Relaxed structures: P21/c HfO2(11-1) on I4/mmm Ca4Bi2O(001)

2 cells of HfO2(11-1) on 4 of Ca4Bi2O(001), with [101] along [1-10]; the film is strained by +3.0% and −0.7% in the plane and −0.5% along its normal. The learned potential PET-MAD placed the film on the substrate, for up to three pairs of terminations. DFT then relaxed up to 6 Å on each side of the interface, with the rest of the substrate held and the rest of the film rigid, and the same atoms of each slab alone.

The interface (24 Bi, 48 Ca, 48 Hf and 108 O atoms), relaxed in r2SCAN+rVV10:
228
Lattice="4.7218 4.7218 0 -9.4436 9.4436 0 0 0 56" pbc="T T F"
Ca -0.003 4.722 7.127
Ca 4.719 4.722 7.127
Ca -4.724 9.444 7.127
Ca -0.003 9.444 7.127
Bi 2.355 2.361 7.271
Bi -2.367 7.083 7.271
Bi 2.355 7.083 7.271
Bi -2.367 11.805 7.271
O -0.001 4.72 9.589
O 4.721 4.72 9.589
O -4.723 9.442 9.589
O -0.001 9.442 9.589
Ca -0.001 2.36 9.654
Ca -2.363 4.721 9.652
Ca 2.358 4.721 9.652
Ca -4.722 7.082 9.654
Ca -0.001 7.082 9.654
Ca -7.085 9.443 9.652
Ca -2.363 9.443 9.652
Ca -4.722 11.803 9.654
Bi -2.361 2.361 11.972
Bi 2.361 2.361 11.972
Bi -7.083 7.083 11.972
Bi -2.361 7.083 11.972
Ca 0 0 12.343
Ca -4.722 4.722 12.343
Ca 0 4.722 12.343
Ca -4.722 9.444 12.343
Ca -2.361 2.361 15.201
Ca 2.361 2.361 15.201
Ca -7.083 7.083 15.201
Ca -2.361 7.083 15.201
Bi 0 0 15.572
Bi -4.722 4.722 15.572
Bi 0 4.722 15.572
Bi -4.722 9.444 15.572
O -2.361 2.361 17.889
Ca 0 2.361 17.889
O 2.361 2.361 17.889
Ca -2.361 4.722 17.889
Ca 2.361 4.722 17.889
O -7.083 7.083 17.889
Ca -4.722 7.083 17.889
O -2.361 7.083 17.889
Ca 0 7.083 17.889
Ca -7.083 9.444 17.889
Ca -2.361 9.444 17.889
Ca -4.722 11.805 17.889
Bi 0 0 20.205
Bi -4.722 4.722 20.205
Bi 0 4.722 20.205
Bi -4.722 9.444 20.205
Ca -2.361 2.361 20.576
Ca 2.361 2.361 20.576
Ca -7.083 7.083 20.576
Ca -2.361 7.083 20.576
Ca 0 0 23.434
Ca -4.722 4.722 23.434
Ca 0 4.722 23.434
Ca -4.722 9.444 23.434
Bi -2.361 2.361 23.805
Bi 2.361 2.361 23.805
Bi -7.083 7.083 23.805
Bi -2.361 7.083 23.805
O -0.055 4.679 25.919
O 0.016 0.041 25.988
Ca 0.007 2.36 26.032
O -0.02 9.415 25.976
Ca -7.05 9.49 26.039
Ca 2.336 4.714 26.116
Ca -4.721 7.065 26.104
Ca -2.34 9.429 26.076
O -4.681 9.468 26.121
Ca -4.682 11.871 26.055
Ca -2.412 4.674 26.152
Ca -0.06 7.019 26.165
Bi -6.942 11.831 28.317
Bi -2.453 7.03 28.465
Bi -7.071 7.243 28.503
Bi 2.104 6.83 28.678
Ca -4.742 9.593 28.672
Ca -9.166 9.551 28.887
Ca -0.314 9.593 29.129
Ca -0.067 4.151 29.258
O 0.264 2.337 30.74
O -1.898 9.378 30.768
O -4.938 9.784 31.106
O -4.112 6.007 31.183
O 3.011 3.86 31.346
O -8.743 9.121 31.284
Hf -3.307 8.103 31.523
Hf -1.181 1.196 31.615
O -0.377 4.737 31.605
O -2.524 2.808 31.747
Hf -4.873 11.914 31.769
Hf -2.545 4.876 31.92
O -1.764 6.84 31.948
Hf -6.78 8.982 31.965
O -2.828 11.741 32.12
Hf 1.236 3.282 32.246
Hf 0.294 6.677 32.173
Hf -1.195 10.436 32.303
O -6.809 11.022 32.544
O 0.196 8.721 32.693
O -5.18 7.751 32.761
O 1.747 5.336 32.872
O -0.232 1.967 33.208
O -2.685 9.153 33.174
O -4.988 12.312 33.767
O -2.559 5.14 33.872
O -7.163 9.006 34.133
O -0.081 6.612 34.238
O 1.546 3.269 34.42
O -5.553 5.687 34.466
Hf 0.627 8.642 34.75
Hf -6.452 11.025 34.69
O -2.456 2.622 34.907
O -4.824 9.749 34.888
Hf 1.585 5.325 35
Hf -5.518 7.748 34.953
Hf -2.775 9.533 35.145
Hf -0.41 2.416 35.181
O 3.614 5.129 35.298
O -3.469 7.512 35.258
Hf -1.84 6.249 35.441
Hf -4.18 13.304 35.399
O -0.373 4.488 35.719
O -2.76 11.612 35.706
O -1.129 8.261 35.912
O -8.195 10.601 35.899
O -3.273 4.945 36.296
O -5.634 12.028 36.296
O 1.416 5.775 36.97
O -5.666 8.136 36.97
O -0.738 2.452 37.357
O -3.099 9.535 37.357
O -1.484 6.227 37.546
O -8.567 8.588 37.546
Hf -0.04 4.488 37.841
Hf -2.401 11.571 37.841
O 1.602 3.206 37.99
O -5.48 5.567 37.99
Hf 0.895 1.21 38.108
Hf -1.466 8.292 38.108
Hf -3.433 5.351 38.28
Hf -5.793 12.433 38.28
O 0.582 8.077 38.399
O -6.501 10.438 38.399
Hf 2.224 6.796 38.545
Hf -4.859 9.157 38.545
O 3.665 5.058 38.841
O -3.418 7.419 38.841
O -1.798 4.11 39.031
O -4.159 11.193 39.031
O 0.768 5.507 39.418
O -6.315 7.868 39.418
O 0.735 1.615 40.092
O -1.626 8.698 40.092
O -3.78 5.375 40.479
O -6.141 12.457 40.479
O 2.557 6.789 40.668
O -4.526 9.149 40.668
Hf 4.001 5.05 40.964
Hf -3.081 7.411 40.964
O -1.44 6.128 41.113
O -3.8 13.211 41.113
Hf -2.147 4.132 41.23
Hf -4.508 11.215 41.23
Hf 0.608 5.912 41.402
Hf -6.474 8.273 41.402
O -0.099 3.917 41.521
O -2.46 11 41.521
Hf 1.543 2.636 41.667
Hf -0.818 9.719 41.667
O 0.623 7.98 41.963
O -6.46 10.341 41.963
O 2.242 4.671 42.154
O -4.84 7.032 42.154
O 0.086 1.347 42.54
O -2.274 8.429 42.54
O -2.307 4.538 43.215
O -4.667 11.621 43.215
O 0.261 5.936 43.602
O -6.822 8.297 43.602
O 1.893 2.612 43.792
O -0.468 9.695 43.792
Hf 0.968 7.968 44.076
Hf -6.114 10.329 44.076
O 2.602 6.702 44.233
O -4.481 9.063 44.233
Hf 1.912 4.678 44.353
Hf -5.17 7.039 44.353
Hf -0.081 1.782 44.549
Hf -2.442 8.865 44.549
O 3.965 4.476 44.639
O -3.117 6.837 44.639
Hf -1.47 5.531 44.792
Hf -3.831 12.613 44.792
O -0.018 3.828 45.097
O -2.379 10.911 45.097
O -0.774 7.578 45.307
O -7.856 9.938 45.307
O -2.994 4.296 45.699
O -5.355 11.379 45.699
O 1.783 5.116 46.332
O -5.3 7.476 46.332
O -0.342 1.766 46.689
O -2.703 8.849 46.689
O -1.086 5.505 46.88
O -3.447 12.588 46.88
Hf 0.326 3.828 47.374
Hf -1.154 7.567 47.367
Hf -8.237 9.928 47.367
Hf -2.034 10.91 47.374
O 1.925 2.463 47.661
Hf -3.03 4.652 47.653
O -0.436 9.545 47.661
Hf -5.391 11.735 47.653
Hf 2.515 6.041 47.923
O 0.856 7.413 47.891
Hf -4.567 8.402 47.923
O -6.226 9.774 47.891
O 4.178 4.411 48.241
O -2.905 6.772 48.241
O -1.501 3.376 48.338
O -3.862 10.458 48.338
O 1.233 4.863 48.815
O -5.85 7.224 48.815

The strained slab of P21/c HfO2(11-1) alone (48 Hf and 96 O atoms), relaxed in r2SCAN+rVV10:
144
Lattice="4.7218 4.7218 0 -9.4436 9.4436 0 0 0 32" pbc="T T F"
O 0.248 2.258 6.953
O -2.113 9.341 6.953
O 2.99 3.731 7.422
O -4.093 6.091 7.422
O -2.678 2.691 7.535
O -5.039 9.775 7.534
Hf -1.035 1.068 7.841
Hf -3.396 8.151 7.841
O -1.723 6.774 7.871
O -8.806 9.136 7.871
O -0.435 4.642 8.136
Hf -2.558 4.821 8.108
O -2.796 11.725 8.136
Hf -4.919 11.904 8.108
Hf 1.164 3.27 8.387
Hf 0.279 6.623 8.396
Hf -6.803 8.984 8.396
Hf -1.197 10.353 8.387
O 0.227 8.685 8.882
O -6.856 11.046 8.882
O 1.841 5.338 9.075
O -5.242 7.699 9.075
O -0.273 1.968 9.435
O -2.633 9.05 9.435
O -2.603 5.187 10.062
O -4.963 12.27 10.062
O -0.089 6.617 10.453
O -7.172 8.978 10.453
O 1.511 3.276 10.675
O -5.571 5.637 10.674
Hf 0.602 8.661 10.97
Hf -6.48 11.022 10.97
O -2.465 2.639 11.109
O -4.826 9.722 11.109
Hf 1.58 5.322 11.209
Hf -5.503 7.683 11.209
Hf -0.421 2.432 11.406
Hf -2.782 9.515 11.406
O 3.609 5.129 11.537
O -3.474 7.49 11.537
Hf -1.835 6.225 11.678
Hf -4.196 13.308 11.678
O -0.399 4.499 11.96
O -2.76 11.582 11.96
O -1.13 8.241 12.157
O -8.213 10.602 12.157
O -3.278 4.936 12.54
O -5.639 12.019 12.54
O 1.411 5.766 13.215
O -5.671 8.127 13.215
O -0.743 2.443 13.602
O -3.104 9.526 13.602
O -1.489 6.218 13.791
O -8.572 8.579 13.791
Hf -0.044 4.479 14.086
Hf -2.405 11.562 14.086
O 1.598 3.197 14.235
O -5.485 5.558 14.235
Hf 0.89 1.2 14.353
Hf -1.471 8.283 14.353
Hf -3.437 5.341 14.525
Hf -5.798 12.424 14.525
O 0.577 8.068 14.644
O -6.505 10.429 14.644
Hf 2.219 6.787 14.79
Hf -4.864 9.148 14.79
O 3.66 5.049 15.085
O -3.423 7.41 15.085
O -1.803 4.101 15.276
O -4.164 11.183 15.276
O 0.763 5.498 15.663
O -6.32 7.859 15.663
O 0.731 1.606 16.337
O -1.63 8.689 16.337
O -3.785 5.365 16.724
O -6.145 12.448 16.724
O 2.552 6.779 16.913
O -4.531 9.14 16.913
Hf 3.997 5.041 17.209
Hf -3.086 7.402 17.209
O -1.444 6.119 17.358
O -3.805 13.202 17.358
Hf -2.152 4.123 17.475
Hf -4.513 11.206 17.475
Hf 0.603 5.903 17.647
Hf -6.479 8.264 17.647
O -0.104 3.908 17.766
O -2.465 10.991 17.766
Hf 1.538 2.627 17.912
Hf -0.823 9.71 17.912
O 0.618 7.971 18.208
O -6.464 10.332 18.208
O 2.237 4.662 18.399
O -4.845 7.023 18.399
O 0.082 1.338 18.785
O -2.279 8.42 18.785
O -2.311 4.529 19.459
O -4.672 11.612 19.459
O 0.256 5.927 19.847
O -6.826 8.288 19.847
O 1.888 2.603 20.037
O -0.473 9.686 20.037
Hf 0.964 7.959 20.321
Hf -6.119 10.32 20.321
O 2.597 6.693 20.478
O -4.486 9.054 20.478
Hf 1.907 4.669 20.598
Hf -5.175 7.029 20.598
Hf -0.085 1.773 20.794
Hf -2.446 8.856 20.794
O 3.961 4.467 20.884
O -3.122 6.828 20.884
Hf -1.475 5.521 21.037
Hf -3.836 12.604 21.037
O -0.023 3.819 21.342
O -2.384 10.902 21.342
O -0.778 7.568 21.552
O -7.861 9.929 21.552
O -2.999 4.287 21.944
O -5.36 11.37 21.944
O 1.778 5.106 22.576
O -5.304 7.467 22.576
O -0.347 1.757 22.934
O -2.708 8.84 22.934
O -1.091 5.496 23.125
O -3.452 12.579 23.125
Hf 0.322 3.818 23.619
Hf -1.159 7.557 23.612
Hf -8.241 9.918 23.612
Hf -2.039 10.901 23.619
O 1.92 2.454 23.905
Hf -3.035 4.643 23.898
O -0.441 9.536 23.905
Hf -5.396 11.725 23.898
O 0.851 7.404 24.136
O -6.231 9.765 24.136
Hf 2.51 6.032 24.168
Hf -4.572 8.393 24.168
O 4.173 4.402 24.486
O -2.91 6.763 24.486
O -1.505 3.367 24.583
O -3.866 10.449 24.583
O 1.228 4.854 25.06
O -5.855 7.215 25.06
